Relaxed surfaces of MoCr3 (Cmcm)

Miller indices refer to the conventional cell with roughly a = 5.8 Å, b = 8.1 Å, c = 4.1 Å. A slab's termination, or an adsorbate's site, needn't be the most stable one. Unless it was free, the lattice is the bulk crystal's, which may come from another functional.

A (010) slab (18 Cr and 6 Mo atoms), relaxed in LDA:
24
Lattice="4.0652 0 0 0 5.7641 0 0 0 24.8574" pbc="T T F"
Mo 3.049 0 7.277
Cr 1.016 1.529 7.457
Cr 3.049 2.882 7.475
Cr 1.016 4.235 7.457
Cr 3.049 1.463 9.343
Cr 1.016 2.882 9.322
Cr 3.049 4.301 9.343
Mo 1.016 0 9.381
Cr 3.049 0 11.437
Cr 1.016 1.404 11.417
Mo 3.049 2.882 11.379
Cr 1.016 4.361 11.417
Cr 1.016 0 13.42
Cr 3.049 1.404 13.441
Cr 3.049 4.361 13.441
Mo 1.016 2.882 13.479
Mo 3.049 0 15.476
Cr 1.016 1.463 15.514
Cr 3.049 2.882 15.536
Cr 1.016 4.301 15.514
Cr 3.049 1.529 17.401
Cr 1.016 2.882 17.382
Cr 3.049 4.235 17.401
Mo 1.016 0 17.58

A (010) slab (18 Cr and 6 Mo atoms), relaxed in LDA:
24
Lattice="4.0652 0 0 0 5.7641 0 0 0 24.867" pbc="T T F"
Mo 1.016 2.882 7.306
Cr 1.016 0 7.446
Cr 3.049 1.43 7.447
Cr 3.049 4.334 7.447
Cr 3.049 2.882 9.337
Mo 3.049 0 9.368
Cr 1.016 1.484 9.358
Cr 1.016 4.28 9.358
Cr 3.049 1.476 11.4
Cr 1.016 2.882 11.353
Cr 3.049 4.288 11.4
Mo 1.016 0 11.456
Mo 3.049 2.882 13.411
Cr 3.049 0 13.514
Cr 1.016 1.406 13.467
Cr 1.016 4.359 13.467
Cr 1.016 0 15.53
Cr 3.049 1.398 15.509
Mo 1.016 2.882 15.499
Cr 3.049 4.366 15.509
Cr 1.016 1.452 17.42
Cr 3.049 2.882 17.421
Cr 1.016 4.312 17.42
Mo 3.049 0 17.561

A (110) slab (18 Cr and 6 Mo atoms), relaxed in LDA:
24
Lattice="4.0652 0 0 0 4.9993 0 0 0 27.4946" pbc="T T F"
Mo 1.016 4.26 7.36
Cr 1.016 1.763 7.584
Cr 3.049 3.368 8.422
Cr 3.049 0.898 8.485
Cr 1.016 2.463 9.584
Cr 1.016 4.961 9.576
Cr 3.049 1.661 10.748
Mo 3.049 4.124 10.784
Mo 1.016 0.863 12.006
Cr 1.016 3.325 12.054
Cr 3.049 2.539 13.187
Cr 3.049 4.998 13.176
Cr 1.016 1.678 14.319
Cr 1.016 4.136 14.308
Cr 3.049 3.35 15.441
Mo 3.049 0.814 15.489
Cr 1.016 0.015 16.746
Mo 1.016 2.552 16.711
Cr 3.049 1.715 17.918
Cr 3.049 4.212 17.911
Cr 1.016 0.778 19.01
Cr 1.016 3.307 19.073
Cr 3.049 4.913 19.911
Mo 3.049 2.416 20.135

A (001) slab (18 Cr and 6 Mo atoms), relaxed in LDA:
24
Lattice="4.9993 0 0 -1.6763 4.7099 0 0 0 24.743" pbc="T T F"
Mo 4.154 0.597 7.237
Cr 1.682 0.635 7.419
Cr 0.862 2.919 7.43
Cr 3.288 2.912 7.419
Cr 0.014 1.788 9.302
Cr 2.499 1.764 9.291
Mo -0.839 4.119 9.322
Cr 1.644 4.097 9.302
Cr 0.863 2.918 11.343
Cr 1.674 0.624 11.353
Mo 4.133 0.611 11.358
Cr 3.296 2.924 11.353
Cr 0.027 1.786 13.39
Cr 2.46 1.792 13.4
Mo -0.81 4.099 13.385
Cr 1.649 4.086 13.39
Cr 1.679 0.613 15.441
Mo 4.162 0.591 15.421
Cr 3.309 2.922 15.441
Cr 0.824 2.946 15.452
Cr 0.035 1.798 17.324
Cr 2.461 1.791 17.313
Cr 1.641 4.074 17.324
Mo -0.831 4.113 17.506

A (221) slab (36 Cr and 12 Mo atoms), relaxed in LDA:
48
Lattice="4.9993 0 0 1.6763 9.396 0 0 0 24.8248" pbc="T T F"
Mo 2.545 1.791 7.27
Mo 2.479 8.784 7.286
Cr 1.665 4.17 7.411
Cr 4.218 4.162 7.432
Cr 3.396 6.448 7.428
Cr 4.986 1.764 7.452
Cr 5.804 6.454 7.453
Cr 4.984 8.761 7.487
Cr 1.699 0.58 9.331
Cr 4.146 0.583 9.324
Cr 4.998 5.306 9.335
Cr 1.667 7.664 9.311
Cr 4.18 7.666 9.309
Mo 0.839 2.922 9.371
Cr 3.349 2.915 9.366
Mo 2.534 5.303 9.36
Cr 2.549 1.764 11.368
Cr 4.976 1.774 11.369
Cr 1.699 4.1 11.413
Cr 4.149 4.097 11.417
Cr 3.345 6.45 11.434
Mo 5.804 6.467 11.408
Mo 2.532 8.829 11.365
Cr 4.997 8.835 11.363
Mo 0.872 2.929 13.417
Cr 3.331 2.946 13.391
Cr 2.526 5.299 13.408
Cr 4.976 5.296 13.412
Cr 1.678 0.562 13.462
Mo 4.144 0.567 13.46
Cr 1.699 7.622 13.456
Cr 4.126 7.632 13.457
Cr 2.495 1.73 15.516
Cr 5.008 1.732 15.513
Cr 1.678 4.09 15.49
Mo 4.141 4.093 15.465
Cr 3.326 6.481 15.459
Mo 5.836 6.474 15.454
Cr 2.529 8.813 15.5
Cr 4.976 8.816 15.493
Cr 1.691 0.635 17.338
Cr 0.872 2.942 17.372
Cr 3.279 2.948 17.397
Cr 2.458 5.234 17.393
Cr 5.011 5.226 17.414
Cr 1.69 7.632 17.373
Mo 4.196 0.612 17.539
Mo 4.131 7.605 17.555

A (111) slab (24 Cr and 8 Mo atoms), relaxed in LDA:
32
Lattice="4.9993 0 0 1.6763 6.2216 0 0 0 26.094" pbc="T T F"
Cr 1.772 1.643 7.542
Cr 4.176 1.599 7.566
Mo 5.853 3.824 8.006
Cr 3.387 3.715 8.219
Mo 2.549 5.983 8.742
Cr 5.016 5.999 8.811
Cr 2.455 2.031 9.556
Cr 4.963 2.012 9.556
Cr 1.664 4.206 10.345
Cr 4.146 4.199 10.339
Cr 1.65 0.182 11.135
Mo 4.124 0.212 11.126
Mo 0.863 2.455 11.896
Cr 3.329 2.469 11.892
Cr 2.536 4.681 12.643
Cr 4.969 4.687 12.657
Cr 5.03 0.625 13.437
Cr 2.463 0.631 13.451
Cr 1.671 2.844 14.202
Mo 4.136 2.857 14.198
Cr 3.349 5.13 14.959
Mo 5.874 5.1 14.968
Cr 3.335 1.106 15.749
Cr 0.853 1.113 15.755
Cr 2.544 3.281 16.538
Cr 5.036 3.3 16.538
Cr 1.659 5.535 17.283
Mo 4.127 5.551 17.352
Cr 1.613 1.597 17.875
Mo 4.146 1.488 18.088
Cr 5.823 3.713 18.528
Cr 3.227 3.669 18.552

A (100) slab (24 Cr and 8 Mo atoms), relaxed in LDA with the first 16 atoms held:
32
Lattice="4.0652 0 0 0 8.1698 0 0 0 24.6994" pbc="T T F"
Cr 1.016 0.984 10.172
Mo 3.049 3.031 10.172
Mo 1.016 5.139 10.172
Cr 3.049 7.186 10.172
Cr 3.049 1.011 11.581
Cr 1.016 3.074 11.645
Cr 3.049 5.095 11.645
Cr 1.016 7.159 11.581
Mo 1.016 1.054 13.054
Cr 3.049 3.101 13.054
Cr 1.016 5.069 13.054
Mo 3.049 7.116 13.054
Cr 3.049 1.011 14.527
Cr 1.016 3.074 14.463
Cr 3.049 5.095 14.463
Cr 1.016 7.159 14.527
Mo 1.016 1.078 7.358
Cr 3.049 3.388 7.409
Cr 1.016 4.782 7.409
Mo 3.049 7.092 7.358
Cr 3.049 0.993 8.692
Cr 1.016 3.021 8.696
Cr 3.049 5.148 8.696
Cr 1.016 7.177 8.692
Cr 1.016 1.03 15.929
Cr 3.049 7.14 15.929
Mo 3.049 3.032 16.016
Mo 1.016 5.137 16.016
Cr 1.016 2.821 17.247
Cr 3.049 5.349 17.247
Cr 3.049 0.662 17.25
Cr 1.016 7.508 17.25

A (021) slab (24 Cr and 8 Mo atoms), relaxed in LDA with the first 16 atoms held:
32
Lattice="5.7641 0 0 -2.8821 5.763 0 0 0 24.699" pbc="T T F"
Mo 0 0.03 10.175
Cr 0 2.915 10.171
Mo 2.882 2.865 10.221
Cr 0 5.743 10.224
Cr 1.473 1.433 11.646
Cr 4.291 1.433 11.646
Cr -1.409 4.33 11.631
Cr 1.409 4.33 11.631
Cr 2.882 0.02 13.053
Cr 2.882 2.848 13.106
Mo 0 2.898 13.056
Mo 2.882 5.733 13.102
Cr 1.473 1.434 14.512
Cr 4.291 1.434 14.512
Cr -1.473 4.301 14.528
Cr 1.473 4.301 14.528
Mo 2.882 3.106 7.338
Mo 0 5.575 7.365
Cr 0 0.285 7.451
Cr 0 2.636 7.485
Cr 1.458 1.451 8.715
Cr 4.306 1.451 8.715
Cr -1.408 4.321 8.729
Cr 1.408 4.321 8.729
Cr 2.882 2.833 15.946
Cr 0 0.021 15.976
Mo 2.882 0 16.009
Mo 0 2.842 16.043
Cr 1.472 1.435 17.241
Cr 4.292 1.435 17.241
Cr -1.771 4.307 17.267
Cr 1.771 4.307 17.267

A (201) slab (30 Cr and 10 Mo atoms), relaxed in LDA:
40
Lattice="6.4435 0 0 1.2642 6.3182 0 0 0 25.2126" pbc="T T F"
Mo 5.144 2.821 7.363
Cr 3.307 1.193 7.511
Cr 6.923 4.512 7.572
Cr 2.459 6.05 7.589
Mo 2.541 3.419 8.403
Cr 5.124 0.24 8.508
Cr 0.586 1.787 8.463
Cr 4.459 4.979 8.489
Cr 6.426 3.993 9.616
Cr 1.937 5.534 9.628
Mo 2.627 0.793 9.698
Cr 4.537 2.432 9.662
Mo 6.419 1.357 10.839
Cr 1.958 2.916 10.831
Cr 3.88 4.438 10.818
Cr 5.775 6.037 10.822
Cr 3.85 1.883 12.048
Cr 5.775 3.425 12.014
Mo 1.3 4.984 12.022
Cr 1.952 0.301 12.07
Cr 3.191 3.915 13.142
Cr 5.812 0.791 13.198
Cr 1.293 2.333 13.164
Mo 5.107 5.55 13.19
Cr 3.184 1.3 14.381
Mo 5.168 2.859 14.373
Cr 7.076 4.497 14.39
Cr 2.527 6.097 14.395
Mo 2.516 3.423 15.514
Cr 5.161 0.223 15.597
Cr 0.606 1.784 15.55
Cr 4.47 5 15.585
Cr 4.557 2.429 16.75
Cr 6.463 3.976 16.705
Cr 1.948 5.555 16.724
Mo 2.602 0.797 16.809
Cr 3.948 4.484 17.623
Cr 5.927 6.022 17.64
Cr 1.836 3.023 17.701
Mo 6.442 1.395 17.849

A (112) slab (36 Cr and 12 Mo atoms), relaxed in LDA:
48
Lattice="4.9993 0 0 -1.6467 10.2595 0 0 0 25.2959" pbc="T T F"
Mo 0.864 2.513 7.344
Cr 3.391 2.431 7.568
Cr 0.832 6.585 8.003
Cr 3.497 6.591 7.97
Cr 0.066 0.473 8.316
Cr 2.534 0.435 8.372
Mo 2.55 4.467 8.623
Cr 0.042 4.433 8.652
Cr 0.014 8.52 9.138
Mo 2.496 8.531 9.059
Cr 1.666 2.278 9.626
Cr 4.152 2.28 9.608
Cr -0.862 6.379 10.032
Cr 1.596 6.39 10.032
Cr 3.302 0.157 10.534
Mo 0.828 0.144 10.565
Mo 0.801 4.181 11.009
Cr 3.327 4.17 10.999
Cr 0.8 8.215 11.463
Cr 3.339 8.212 11.46
Cr 2.528 2.041 11.95
Cr -0.046 2.049 11.968
Cr 0.006 6.114 12.408
Mo 2.544 6.1 12.397
Cr 0.023 10.081 12.888
Mo 2.484 10.095 12.899
Cr 1.722 3.886 13.328
Cr 4.147 3.894 13.346
Cr -0.771 7.979 13.833
Cr 1.69 7.983 13.836
Mo 0.875 1.754 14.287
Cr 3.349 1.765 14.297
Mo 0.849 5.791 14.731
Cr 3.373 5.778 14.762
Cr -1.566 9.804 15.264
Cr 0.892 9.815 15.264
Cr 0.01 3.657 15.67
Cr 2.523 3.655 15.688
Cr 0.016 7.674 16.158
Mo 2.533 7.664 16.237
Cr 1.634 1.502 16.644
Mo 4.125 1.468 16.672
Cr -0.857 5.5 16.924
Cr 1.61 5.462 16.98
Cr -0.803 9.609 17.293
Cr 1.532 9.603 17.326
Cr 3.285 3.504 17.728
Mo 0.812 3.422 17.952

A (130) slab (30 Cr and 10 Mo atoms), relaxed in LDA:
40
Lattice="4.0652 0 0 0 9.5626 0 0 0 27.4602" pbc="T T F"
Cr 1.016 8.542 7.695
Cr 3.049 7.388 8.175
Mo 1.016 1.353 8.587
Cr 1.016 6.088 8.633
Mo 3.049 4.69 9.013
Cr 3.049 0.038 9.149
Cr 1.016 8.258 9.716
Cr 1.016 3.419 9.813
Cr 3.049 2.19 10.303
Cr 3.049 6.975 10.335
Cr 1.016 0.913 10.909
Mo 1.016 5.643 10.97
Cr 3.049 4.321 11.547
Mo 3.049 9.124 11.565
Cr 1.016 3.022 12.148
Cr 1.016 7.786 12.28
Cr 3.049 1.777 12.767
Cr 3.049 6.528 12.858
Cr 1.016 5.214 13.4
Mo 1.016 0.458 13.465
Mo 3.049 3.892 13.995
Cr 3.049 8.699 14.061
Cr 1.016 7.385 14.602
Cr 1.016 2.574 14.694
Cr 3.049 6.128 15.181
Cr 3.049 1.329 15.312
Cr 1.016 0.03 15.913
Mo 1.016 4.789 15.896
Mo 3.049 8.27 16.49
Cr 3.049 3.437 16.551
Cr 1.016 6.939 17.125
Cr 1.016 2.161 17.157
Cr 3.049 0.932 17.647
Cr 3.049 5.656 17.744
Cr 1.016 4.313 18.311
Mo 1.016 9.223 18.447
Cr 3.049 7.825 18.827
Mo 3.049 2.998 18.874
Cr 1.016 6.526 19.285
Cr 3.049 5.372 19.765

A (131) slab (30 Cr and 10 Mo atoms), relaxed in LDA:
40
Lattice="6.4435 0 0 -0.0135 7.0534 0 0 0 24.5909" pbc="T T F"
Cr 5.571 2.054 7.441
Mo 2.479 5.144 7.465
Cr 3.193 0.499 8.025
Cr 6.283 4.115 8.01
Cr 3.941 2.914 8.38
Cr 0.671 6.346 8.473
Mo 1.323 1.803 8.742
Cr 4.497 5.242 8.853
Mo 5.17 0.59 9.37
Cr 1.92 4.148 9.396
Cr 5.815 2.993 9.946
Cr 2.56 6.519 9.912
Cr 0.051 5.327 10.442
Cr 3.244 1.748 10.485
Cr 0.671 0.598 10.976
Mo 3.892 4.143 10.97
Mo 1.28 2.935 11.527
Cr 4.494 6.518 11.493
Cr 1.919 5.331 12.004
Cr 5.138 1.776 12.061
Cr 2.606 0.582 12.53
Cr 5.812 4.08 12.586
Cr 3.237 2.893 13.098
Mo 0.007 6.476 13.063
Cr 0.63 1.76 13.615
Mo 3.838 5.268 13.621
Cr 4.5 0.61 14.106
Cr 1.236 4.084 14.149
Cr 1.916 6.418 14.644
Cr 5.17 2.892 14.679
Mo 2.574 1.768 15.221
Cr 5.811 5.263 15.194
Cr 3.234 4.169 15.738
Mo 6.421 0.555 15.849
Cr 0.616 3.065 16.118
Cr 3.789 6.497 16.211
Cr 4.551 1.858 16.565
Cr 1.448 5.296 16.58
Cr 2.173 0.303 17.149
Mo 5.252 4.267 17.126

A (310) slab (36 Cr and 12 Mo atoms), relaxed in LDA with the first 18 atoms held:
48
Lattice="4.0652 0 0 0 12.589 0 0 0 25.7597" pbc="T T F"
Cr 1.016 4.934 10.988
Cr 1.016 11.268 11.031
Cr 3.049 0.646 11.493
Mo 3.049 6.927 11.457
Cr 1.016 2.67 11.903
Mo 1.016 8.979 11.94
Cr 3.049 4.638 12.366
Cr 3.049 10.972 12.408
Cr 1.016 0.298 12.859
Cr 1.016 6.632 12.901
Mo 3.049 2.291 13.327
Cr 3.049 8.599 13.364
Mo 1.016 4.342 13.81
Cr 1.016 10.623 13.774
Cr 3.049 0.001 14.236
Cr 3.049 6.335 14.279
Cr 1.016 8.251 14.729
Cr 1.016 1.996 14.771
Cr 1.016 8.193 7.548
Mo 3.049 3.61 7.849
Cr 3.049 9.56 7.847
Mo 1.016 5.708 8.206
Cr 1.016 11.674 8.275
Cr 3.049 7.634 8.687
Cr 3.049 1.512 8.767
Cr 1.016 9.603 9.142
Cr 1.016 3.386 9.163
Mo 3.049 11.566 9.521
Cr 3.049 5.265 9.57
Mo 1.016 1.031 10.013
Cr 1.016 7.232 10.05
Cr 3.049 3.002 10.548
Cr 3.049 9.275 10.54
Cr 3.049 4.022 15.25
Mo 3.049 10.247 15.173
Cr 1.016 5.982 15.718
Mo 1.016 12.317 15.686
Cr 3.049 1.694 16.142
Cr 3.049 7.935 16.18
Cr 1.016 3.558 16.608
Cr 1.016 9.903 16.631
Mo 3.049 5.521 17.033
Cr 3.049 11.938 17.138
Cr 1.016 1.497 17.452
Mo 1.016 7.744 17.504
Cr 3.049 2.979 17.767
Cr 3.049 9.951 17.916
Cr 1.016 11.343 18.24
